Relaxed structures: Imm2 Cu2SnTe3(010) on Fm-3m HfO2(110)

2 cells of Cu2SnTe3(010) on 3 of HfO2(110), with [001] along [1-1-2]; the film is strained by +2.2% and +0.3% in the plane and −1.0% along its normal. The learned potential PET-MAD placed the film on the substrate, for up to three pairs of terminations. DFT then relaxed up to 6 Å on each side of the interface, with the rest of the substrate held and the rest of the film rigid, and the same atoms of each slab alone.

The interface (8 Cu, 33 Hf, 66 O, 4 Sn and 12 Te atoms), relaxed in r2SCAN+rVV10:
123
Lattice="3.5624 5.0379 0 -7.1247 5.0379 0 0 0 44.8" pbc="T T F"
O -5.343 3.824 6.567
O -1.781 3.824 6.567
O 1.782 3.824 6.567
O -5.343 6.25 6.57
O -1.781 6.25 6.57
O 1.782 6.25 6.57
Hf -3.561 5.034 6.825
Hf 0.001 5.034 6.825
Hf -3.561 10.072 6.825
Hf -1.779 2.517 8.222
Hf -5.342 7.554 8.222
Hf -1.779 7.554 8.222
O 0.001 1.262 8.395
O -3.56 3.763 8.393
O 0.002 3.763 8.393
O -3.561 6.3 8.395
O 0.001 6.3 8.395
O -3.56 8.801 8.393
Hf -0.001 0 10.246
O -1.78 1.262 10.175
O -5.343 3.783 10.174
O -1.781 3.783 10.174
O 1.782 3.783 10.174
Hf -3.563 5.038 10.246
Hf -0.001 5.038 10.246
O -5.343 6.3 10.175
O -1.78 6.3 10.175
O 0 1.26 11.96
Hf -1.781 2.519 11.96
Hf 1.781 2.519 11.96
O -3.562 3.778 11.96
O 0 3.779 11.96
O -3.562 6.297 11.96
O 0 6.297 11.96
Hf -1.781 7.557 11.96
O -3.562 8.816 11.96
Hf 0 0 13.741
O -1.781 1.259 13.741
O -5.344 3.778 13.741
O -1.781 3.778 13.741
O 1.781 3.779 13.741
Hf -3.562 5.038 13.741
Hf 0 5.038 13.741
O -5.343 6.297 13.741
O -1.781 6.297 13.741
O 0 1.26 15.522
Hf -1.781 2.519 15.522
Hf 1.781 2.519 15.522
O -3.562 3.778 15.522
O 0 3.779 15.522
O -3.562 6.297 15.522
O 0 6.297 15.522
Hf -1.781 7.557 15.522
O -3.562 8.816 15.522
Hf 0 0 17.303
O -1.781 1.259 17.303
O -5.344 3.778 17.303
O -1.781 3.778 17.303
O 1.781 3.779 17.303
Hf -3.562 5.038 17.303
Hf 0 5.038 17.303
O -5.343 6.297 17.303
O -1.781 6.297 17.303
O 0 1.26 19.085
Hf -1.781 2.519 19.085
Hf 1.781 2.519 19.085
O -3.562 3.778 19.085
O 0 3.779 19.085
O -3.562 6.297 19.085
O 0 6.297 19.085
Hf -1.781 7.557 19.085
O -3.562 8.816 19.085
Hf -3.563 5.002 20.789
Hf 0.001 5.005 20.8
O -5.343 6.032 20.82
O 1.779 6.025 20.808
Hf -3.563 10.049 20.796
O -1.794 3.517 20.922
O 1.779 3.521 20.931
O -1.78 6.039 20.853
O -1.767 8.557 20.913
O -0.009 1.568 22.687
O -3.574 4.078 22.701
O -0.029 4.061 22.702
O -3.573 6.613 22.706
O 0.02 6.607 22.72
O -3.526 9.103 22.692
Hf -1.786 2.75 22.938
Hf 1.773 2.727 22.911
Hf -1.771 7.754 22.896
Hf -0.01 0.257 24.265
Hf -3.561 5.304 24.275
Hf -0.01 5.276 24.301
O -5.322 3.972 24.55
O -1.81 4.005 24.549
O 1.785 4.004 24.475
O -1.788 6.418 24.521
O -1.75 1.395 24.55
O -5.359 6.404 24.55
Te -2.835 8.21 26.925
Te 0.737 5.866 27.245
Cu 3.164 5.279 27.704
Cu -4.056 2.955 27.774
Sn -3.776 7.298 29.392
Te 0.508 1.844 29.458
Te -3.119 4.476 29.508
Sn -0.28 4.607 29.487
Cu -0.331 0.721 31.633
Cu -3.907 3.228 31.647
Te 0.666 5.903 31.758
Te -2.903 8.431 31.775
Te 0.657 2.127 33.542
Te -2.906 4.646 33.542
Cu -0.337 4.499 33.664
Cu -3.899 7.018 33.664
Te 0.489 5.652 35.831
Te -3.074 8.17 35.831
Sn -0.227 0.86 35.865
Sn -3.789 3.378 35.865
Cu -0.594 4.11 37.512
Cu -4.156 6.629 37.512
Te 0.58 1.995 38.226
Te -2.982 4.514 38.226

The strained slab of Imm2 Cu2SnTe3(010) alone (8 Cu, 4 Sn and 12 Te atoms), relaxed in r2SCAN+rVV10:
24
Lattice="3.5624 5.0379 0 -7.1247 5.0379 0 0 0 25.6" pbc="T T F"
Te 0.574 5.784 7.237
Te -2.988 8.302 7.237
Cu 2.949 5.363 7.956
Cu -0.614 7.882 7.956
Te 0.467 1.859 9.627
Te -3.095 4.378 9.627
Sn -0.239 4.639 9.599
Sn -3.801 7.158 9.599
Cu -0.349 0.71 11.793
Cu -3.912 3.229 11.794
Te 0.65 5.901 11.918
Te -2.913 8.421 11.918
Te 0.644 2.12 13.699
Te -2.918 4.639 13.699
Cu -0.349 4.492 13.821
Cu -3.912 7.011 13.821
Sn -0.239 0.853 16.022
Sn -3.801 3.372 16.022
Te 0.476 5.645 15.988
Te -3.086 8.164 15.988
Cu -0.606 4.104 17.669
Cu -4.169 6.623 17.669
Te 0.568 1.988 18.383
Te -2.995 4.507 18.383
